Relaxed structures: P42/mnm RuO2(100) on Pm-3m BaZrO3(100)

6 cells of RuO2(100) on 5 of BaZrO3(100), with [001] along [012]; the film is strained by +5.0% and +0.5% in the plane and −4.8% along its normal. The learned potential PET-MAD placed the film on the substrate, for up to three pairs of terminations. DFT then relaxed up to 6 Å on each side of the interface, with the rest of the substrate held and the rest of the film rigid, and the same atoms of each slab alone.

The interface (25 Ba, 147 O, 36 Ru and 25 Zr atoms), relaxed in r2SCAN+rVV10:
233
Lattice="4.1947 8.3894 0 -8.3894 4.1947 0 0 0 48" pbc="T T F"
O -2.106 2.092 7.28
O -6.301 6.287 7.28
O -2.106 6.287 7.28
O 2.089 6.287 7.28
O -2.106 10.481 7.28
Ba -8.383 4.197 7.431
Ba -4.188 4.197 7.431
Ba 0.007 4.197 7.431
Ba -4.188 8.392 7.431
Ba 0.007 8.392 7.431
Zr -2.097 2.097 9.322
O -0.001 2.091 9.348
O -6.294 4.192 9.348
O -2.1 4.192 9.348
O 2.095 4.192 9.348
Zr -6.291 6.291 9.322
O -4.196 6.285 9.348
Zr -2.097 6.291 9.322
O -0.001 6.285 9.348
Zr 2.098 6.291 9.322
O -2.1 8.387 9.348
O 2.095 8.387 9.348
O -4.196 10.48 9.348
Zr -2.097 10.486 9.322
O -0.001 10.48 9.348
Ba 0 -0.001 11.495
O -2.098 2.096 11.473
Ba -4.195 4.194 11.495
Ba 0 4.194 11.495
O -6.293 6.29 11.473
O -2.098 6.29 11.473
O 2.097 6.29 11.473
Ba -4.194 8.389 11.495
Ba 0 8.389 11.495
O -2.098 10.485 11.473
O -4.195 2.097 13.562
Zr -2.097 2.097 13.562
O 0 2.097 13.562
O -6.292 4.195 13.562
O -2.097 4.195 13.562
O 2.097 4.195 13.562
Zr -6.292 6.292 13.562
O -4.195 6.292 13.562
Zr -2.097 6.292 13.562
O 0 6.292 13.562
Zr 2.097 6.292 13.562
O -2.097 8.389 13.562
O 2.097 8.389 13.562
O -4.195 10.487 13.562
Zr -2.097 10.487 13.562
Ba 0 0 15.659
O -2.097 2.097 15.659
Ba -4.195 4.195 15.659
Ba 0 4.195 15.659
O -6.292 6.292 15.659
O -2.097 6.292 15.659
O 2.097 6.292 15.659
Ba -4.195 8.389 15.659
Ba 0 8.389 15.659
O -2.097 10.487 15.659
O -4.195 2.097 17.757
Zr -2.097 2.097 17.757
O 0 2.097 17.757
O -6.292 4.195 17.757
O -2.097 4.195 17.757
O 2.097 4.195 17.757
Zr -6.292 6.292 17.757
O -4.195 6.292 17.757
Zr -2.097 6.292 17.757
O 0 6.292 17.757
Zr 2.097 6.292 17.757
O -2.097 8.389 17.757
O 2.097 8.389 17.757
O -4.195 10.487 17.757
Zr -2.097 10.487 17.757
Ba 0 0 19.854
O -2.097 2.097 19.854
Ba -4.195 4.195 19.854
Ba 0 4.195 19.854
O -6.292 6.292 19.854
O -2.097 6.292 19.854
O 2.097 6.292 19.854
Ba -4.195 8.389 19.854
Ba 0 8.389 19.854
O -2.097 10.487 19.854
O -4.197 2.097 21.928
Zr -2.098 2.096 21.933
O 0.004 2.132 21.91
O -6.304 4.202 21.927
Zr -6.297 6.305 21.941
O 0 6.282 21.898
O -2.097 8.39 21.917
O 2.101 8.39 21.869
Zr -2.1 10.488 21.904
O -2.113 4.194 21.965
O -4.188 6.299 21.978
Zr -2.086 6.293 21.964
Zr 2.084 6.316 21.974
O -6.275 8.409 21.982
O -4.209 10.493 21.985
O -2.045 1.937 24.02
Ba -8.37 4.228 24.047
Ba -4.22 4.217 24.036
Ba -0.009 4.199 24.048
O -6.344 6.28 24.044
Ba -4.204 8.39 24.036
Ba 0.001 8.396 24.027
O -2.072 10.468 23.979
O -1.945 6.315 24.1
O 1.923 6.482 24.153
O -0.006 10.461 25.742
O -2.06 4.199 25.839
O 2.1 4.28 25.804
O -4.109 10.536 25.759
Zr -2.01 10.486 25.933
O -0.037 2.133 26.034
O -6.217 4.195 26.001
O -4.248 6.306 25.975
O -2.096 8.341 26.036
Zr -2.138 2.11 26.05
Zr -6.411 6.358 26.082
Zr -2.348 6.267 26.167
Zr 2.352 6.295 26.228
O 2.006 8.393 26.416
O 0.541 6.005 27.499
O -3.018 2.566 28.062
O -2.061 5.569 28.195
O -6.07 7.256 28.159
O -4.923 10.25 28.211
O -0.565 8.302 28.313
O -7.522 4.582 28.351
Ru -0.45 6.495 28.93
Ru 0.859 9.286 29.081
Ru -2.007 3.781 29.164
Ru -6.216 5.659 29.218
Ru -4.87 8.515 29.162
Ru -3.525 11.296 29.177
O -0.399 4.625 29.847
O -1.81 1.87 29.947
O 0.98 7.455 29.893
O -3.237 9.47 29.891
O -6.084 3.848 30.005
O -4.644 6.693 29.969
O -1.784 7.052 30.35
O -0.436 9.899 30.347
O 0.912 2.192 30.4
O -3.298 4.306 30.368
O 2.293 4.983 30.381
O 3.66 7.815 30.409
Ru 0.846 3.982 31.249
Ru -3.308 6.095 31.229
Ru -1.917 8.836 31.203
Ru -0.572 1.21 31.257
Ru -4.727 3.251 31.261
Ru 2.221 6.784 31.256
O -0.631 2.993 32.13
O -4.812 5.062 32.124
O 0.752 5.77 32.117
O -3.394 7.861 32.112
O 2.151 8.569 32.13
O -2.014 10.628 32.12
O -3.408 2.615 32.507
O -7.62 4.713 32.489
O -2.02 5.414 32.498
O -6.215 7.516 32.497
O -0.617 8.215 32.491
O -4.823 10.308 32.49
Ru -1.958 3.642 33.391
Ru -6.147 5.731 33.367
Ru -0.56 6.433 33.382
Ru -4.746 8.528 33.37
Ru 0.833 9.229 33.391
Ru -3.348 11.322 33.366
O -1.895 1.857 34.266
O -6.09 3.955 34.266
O -0.497 4.654 34.266
O -4.692 6.751 34.266
O 0.901 7.45 34.266
O -3.294 9.547 34.266
O 0.9 2.213 34.599
O -3.295 4.311 34.599
O 2.298 5.01 34.599
O -1.897 7.107 34.599
O 3.696 7.806 34.599
O -0.498 9.904 34.599
Ru -0.548 1.177 35.498
Ru -4.743 3.275 35.498
Ru 0.85 3.974 35.498
Ru -3.344 6.071 35.498
Ru 2.249 6.77 35.498
Ru -1.946 8.867 35.498
O -0.604 2.954 36.387
O -4.799 5.051 36.387
O 0.794 5.751 36.387
O -3.4 7.848 36.387
O 2.193 8.547 36.387
O -2.002 10.645 36.387
O -3.402 2.604 36.747
O -7.597 4.702 36.747
O -2.004 5.401 36.747
O -6.198 7.498 36.747
O -0.606 8.197 36.747
O -4.8 10.294 36.747
Ru -1.943 3.622 37.632
Ru -6.137 5.72 37.632
Ru -0.544 6.419 37.632
Ru -4.739 8.516 37.632
Ru 0.854 9.215 37.632
Ru -3.341 11.313 37.632
O -1.89 1.848 38.538
O -6.085 3.945 38.538
O -0.492 4.644 38.538
O -4.686 6.742 38.538
O 0.907 7.441 38.538
O -3.288 9.538 38.538
O 0.955 2.172 38.925
O -3.24 4.269 38.925
O 2.353 4.968 38.925
O -1.841 7.066 38.925
O 3.752 7.765 38.925
O -0.443 9.862 38.925
Ru -0.621 1.212 39.775
Ru -4.816 3.309 39.775
Ru 0.777 4.008 39.775
Ru -3.417 6.106 39.775
Ru 2.176 6.805 39.775
Ru -2.019 8.902 39.775
O -0.389 2.845 40.724
O -4.583 4.943 40.724
O 1.01 5.642 40.724
O -3.185 7.739 40.724
O 2.408 8.438 40.724
O -1.787 10.536 40.724

The strained slab of P42/mnm RuO2(100) alone (72 O and 36 Ru atoms), relaxed in r2SCAN+rVV10:
108
Lattice="4.1947 8.3894 0 -8.3894 4.1947 0 0 0 25.6" pbc="T T F"
O -3.19 2.572 6.516
O -7.385 4.669 6.516
O -1.792 5.369 6.516
O -5.987 7.466 6.516
O -0.394 8.165 6.516
O -4.589 10.262 6.516
Ru -2.038 3.744 7.475
Ru -6.233 5.841 7.475
Ru -0.64 6.54 7.475
Ru -4.835 8.637 7.475
Ru 0.758 9.337 7.475
Ru -3.436 11.434 7.475
O -1.845 1.899 8.313
O -6.04 3.996 8.313
O -0.447 4.696 8.313
O -4.641 6.793 8.313
O 0.952 7.492 8.313
O -3.243 9.589 8.313
O 0.888 2.281 8.715
O -3.307 4.379 8.716
O 2.286 5.078 8.715
O -1.908 7.175 8.715
O 3.685 7.874 8.716
O -0.51 9.972 8.716
Ru -0.567 1.261 9.611
Ru -4.761 3.358 9.611
Ru 0.832 4.058 9.611
Ru -3.363 6.155 9.611
Ru 2.23 6.854 9.611
Ru -1.965 8.951 9.611
O -0.641 3.046 10.493
O -4.836 5.143 10.493
O 0.757 5.843 10.493
O -3.437 7.94 10.493
O 2.156 8.639 10.493
O -2.039 10.736 10.493
O -3.438 2.697 10.856
O -7.632 4.795 10.856
O -2.039 5.494 10.856
O -6.234 7.591 10.856
O -0.641 8.29 10.856
O -4.836 10.388 10.856
Ru -1.976 3.715 11.746
Ru -6.171 5.813 11.746
Ru -0.578 6.512 11.746
Ru -4.773 8.609 11.746
Ru 0.82 9.308 11.746
Ru -3.374 11.405 11.746
O -1.916 1.936 12.632
O -6.111 4.033 12.632
O -0.518 4.732 12.632
O -4.713 6.83 12.632
O 0.88 7.529 12.632
O -3.314 9.626 12.632
O 0.879 2.292 12.964
O -3.316 4.389 12.964
O 2.277 5.089 12.964
O -1.918 7.186 12.964
O 3.676 7.885 12.964
O -0.519 9.982 12.964
Ru -0.569 1.256 13.864
Ru -4.763 3.353 13.864
Ru 0.83 4.052 13.864
Ru -3.365 6.15 13.864
Ru 2.228 6.849 13.864
Ru -1.967 8.946 13.864
O -0.625 3.033 14.752
O -4.819 5.13 14.752
O 0.774 5.829 14.752
O -3.421 7.927 14.752
O 2.172 8.626 14.752
O -2.023 10.723 14.752
O -3.423 2.683 15.113
O -7.618 4.78 15.113
O -2.025 5.479 15.113
O -6.219 7.577 15.113
O -0.626 8.276 15.113
O -4.821 10.373 15.113
Ru -1.963 3.701 15.997
Ru -6.158 5.799 15.997
Ru -0.565 6.498 15.997
Ru -4.76 8.595 15.997
Ru 0.833 9.294 15.997
Ru -3.362 11.392 15.997
O -1.911 1.927 16.903
O -6.105 4.024 16.903
O -0.512 4.723 16.903
O -4.707 6.82 16.903
O 0.886 7.52 16.903
O -3.309 9.617 16.903
O 0.934 2.251 17.29
O -3.26 4.348 17.29
O 2.333 5.047 17.29
O -1.862 7.145 17.29
O 3.731 7.844 17.29
O -0.464 9.941 17.29
Ru -0.642 1.291 18.141
Ru -4.836 3.388 18.141
Ru 0.757 4.087 18.141
Ru -3.438 6.184 18.141
Ru 2.155 6.884 18.141
Ru -2.04 8.981 18.141
O -0.409 2.924 19.089
O -4.604 5.021 19.089
O 0.989 5.721 19.089
O -3.206 7.818 19.089
O 2.387 8.517 19.089
O -1.808 10.614 19.089

The interface (25 Ba, 147 O, 36 Ru and 25 Zr atoms), relaxed in r2SCAN+rVV10:
233
Lattice="4.1947 8.3894 0 -8.3894 4.1947 0 0 0 48" pbc="T T F"
Zr -2.099 2.093 7.087
O 0.002 2.095 7.059
O -6.289 4.192 7.06
O -2.094 4.192 7.06
Zr -6.294 6.288 7.087
O -4.192 6.289 7.059
Zr -2.099 6.288 7.087
O 0.002 6.289 7.059
Zr 2.096 6.288 7.087
O -6.289 8.387 7.06
O -2.094 8.387 7.06
O 2.101 8.387 7.06
O -4.192 10.484 7.059
Zr -2.099 10.483 7.087
O 0.002 10.484 7.059
Ba -4.197 4.192 8.994
Ba -0.002 4.192 8.994
Ba -4.197 8.387 8.994
Ba -0.002 8.387 8.994
Ba 4.193 8.387 8.994
O -2.095 2.096 9.069
O -6.29 6.29 9.069
O -2.095 6.29 9.069
O 2.1 6.291 9.069
O -2.095 10.485 9.069
Zr -2.1 2.096 11.189
O 0.001 2.095 11.18
O -6.289 4.194 11.181
O -2.094 4.194 11.181
Zr -6.294 6.291 11.189
O -4.193 6.289 11.18
Zr -2.1 6.291 11.189
O 0.001 6.289 11.18
Zr 2.095 6.291 11.189
O -6.289 8.388 11.181
O -2.094 8.388 11.181
O 2.1 8.388 11.181
O -4.193 10.484 11.18
Zr -2.1 10.486 11.189
O 0.001 10.484 11.18
Ba 0 0 13.264
O -2.097 2.097 13.264
Ba -4.195 4.195 13.264
Ba 0 4.195 13.264
O -6.292 6.292 13.264
O -2.097 6.292 13.264
O 2.097 6.292 13.264
Ba -4.195 8.389 13.264
Ba 0 8.389 13.264
O -2.097 10.487 13.264
O -4.195 2.097 15.362
Zr -2.097 2.097 15.362
O 0 2.097 15.362
O -6.292 4.195 15.362
O -2.097 4.195 15.362
O 2.097 4.195 15.362
Zr -6.292 6.292 15.362
O -4.195 6.292 15.362
Zr -2.097 6.292 15.362
O 0 6.292 15.362
Zr 2.097 6.292 15.362
O -2.097 8.389 15.362
O 2.097 8.389 15.362
O -4.195 10.487 15.362
Zr -2.097 10.487 15.362
Ba 0 0 17.459
O -2.097 2.097 17.459
Ba -4.195 4.195 17.459
Ba 0 4.195 17.459
O -6.292 6.292 17.459
O -2.097 6.292 17.459
O 2.097 6.292 17.459
Ba -4.195 8.389 17.459
Ba 0 8.389 17.459
O -2.097 10.487 17.459
O -4.195 2.097 19.556
Zr -2.097 2.097 19.556
O 0 2.097 19.556
O -6.292 4.195 19.556
O -2.097 4.195 19.556
O 2.097 4.195 19.556
Zr -6.292 6.292 19.556
O -4.195 6.292 19.556
Zr -2.097 6.292 19.556
O 0 6.292 19.556
Zr 2.097 6.292 19.556
O -2.097 8.389 19.556
O 2.097 8.389 19.556
O -4.195 10.487 19.556
Zr -2.097 10.487 19.556
Ba 0.007 4.19 21.649
O -6.334 6.314 21.644
O -2.076 6.268 21.639
O 2.091 6.265 21.644
Ba -4.195 8.397 21.645
O -2.104 10.495 21.645
O -2.065 2.125 21.662
Ba -8.384 4.199 21.652
Ba -4.196 4.18 21.654
Ba -0.001 8.403 21.65
O -4.191 6.303 23.597
O -6.317 4.204 23.714
O -2.08 8.402 23.731
O 2.102 8.388 23.67
O -4.182 2.119 23.754
Zr -2.078 2.094 23.831
O 2.091 4.201 23.799
Zr -6.277 6.277 23.798
Zr -2.113 6.292 23.773
O -0.021 6.257 23.758
Zr 2.098 6.306 23.787
O -4.203 10.479 23.804
Zr -2.096 10.505 23.815
O 0.021 2.134 23.858
O -2.089 4.187 23.861
Ba -4.214 8.356 25.736
Ba -0.015 8.412 25.694
Ba -4.168 4.175 25.831
Ba 0.091 4.28 25.759
O -6.018 6.293 25.816
O -2.315 6.361 25.793
O 1.948 6.354 25.817
Ba 4.159 8.354 25.842
O -2.055 10.576 25.837
O -2.093 1.887 25.865
O -1.208 6.072 28.19
O -2.879 3.479 28.304
O -7.119 5.452 28.315
O -5.624 8.291 28.263
O -0.022 8.967 28.307
O -4.257 11.063 28.26
Ru -3.012 1.763 29.223
Ru -5.853 6.62 29.188
Ru -7.263 3.806 29.283
Ru -1.633 4.57 29.29
Ru -0.202 7.307 29.287
Ru -4.455 9.447 29.295
O -5.655 4.801 30.049
O -1.457 2.712 30.067
O -0.054 5.495 30.146
O -4.28 7.58 30.065
O 1.339 8.323 30.104
O -2.855 10.377 30.093
O -0.127 0.284 30.498
O -4.291 2.366 30.478
O 1.3 3.071 30.483
O -2.934 5.191 30.484
O 2.657 5.88 30.503
O -1.52 7.97 30.46
Ru -0.167 2.065 31.377
Ru -4.381 4.153 31.362
Ru 1.234 4.841 31.406
Ru -2.98 6.958 31.375
Ru 2.613 7.658 31.398
Ru -1.558 9.739 31.374
O -1.642 1.057 32.27
O -5.841 3.139 32.256
O -0.245 3.836 32.277
O -4.452 5.937 32.258
O 1.152 6.636 32.283
O -3.048 8.74 32.256
O -3.05 3.5 32.624
O -7.241 5.587 32.632
O -1.655 6.293 32.626
O -5.83 8.382 32.636
O -0.243 9.085 32.63
O -4.444 11.19 32.635
Ru -2.982 1.717 33.518
Ru -7.175 3.811 33.517
Ru -1.589 4.514 33.518
Ru -5.775 6.606 33.521
Ru -0.188 7.308 33.522
Ru -4.376 9.404 33.521
O -1.524 2.732 34.405
O -5.718 4.829 34.405
O -0.125 5.529 34.405
O -4.32 7.626 34.405
O 1.273 8.325 34.405
O -2.922 10.422 34.405
O -0.127 0.292 34.738
O -4.322 2.389 34.738
O 1.272 3.088 34.738
O -2.923 5.186 34.738
O 2.67 5.885 34.738
O -1.525 7.982 34.738
Ru -0.176 2.052 35.637
Ru -4.371 4.149 35.637
Ru 1.222 4.848 35.637
Ru -2.973 6.946 35.637
Ru 2.62 7.645 35.637
Ru -1.575 9.742 35.637
O -1.631 1.033 36.526
O -5.825 3.13 36.526
O -0.232 3.829 36.526
O -4.427 5.926 36.526
O 1.166 6.625 36.526
O -3.029 8.723 36.526
O -3.03 3.479 36.886
O -7.225 5.576 36.886
O -1.632 6.276 36.886
O -5.827 8.373 36.886
O -0.234 9.072 36.886
O -4.428 11.169 36.886
Ru -2.969 1.701 37.771
Ru -7.164 3.798 37.771
Ru -1.571 4.497 37.771
Ru -5.766 6.595 37.771
Ru -0.173 7.294 37.771
Ru -4.367 9.391 37.771
O -1.518 2.723 38.677
O -5.713 4.82 38.677
O -0.12 5.519 38.677
O -4.315 7.616 38.677
O 1.278 8.316 38.677
O -2.916 10.413 38.677
O -0.072 0.25 39.064
O -4.266 2.348 39.064
O 1.327 3.047 39.064
O -2.868 5.144 39.064
O 2.725 5.843 39.064
O -1.47 7.941 39.064
Ru -0.249 2.087 39.914
Ru -4.444 4.184 39.914
Ru 1.149 4.883 39.914
Ru -3.046 6.981 39.914
Ru 2.547 7.68 39.914
Ru -1.647 9.777 39.914
O -1.415 0.924 40.862
O -5.61 3.021 40.862
O -0.017 3.72 40.862
O -4.212 5.818 40.862
O 1.381 6.517 40.862
O -2.813 8.614 40.862
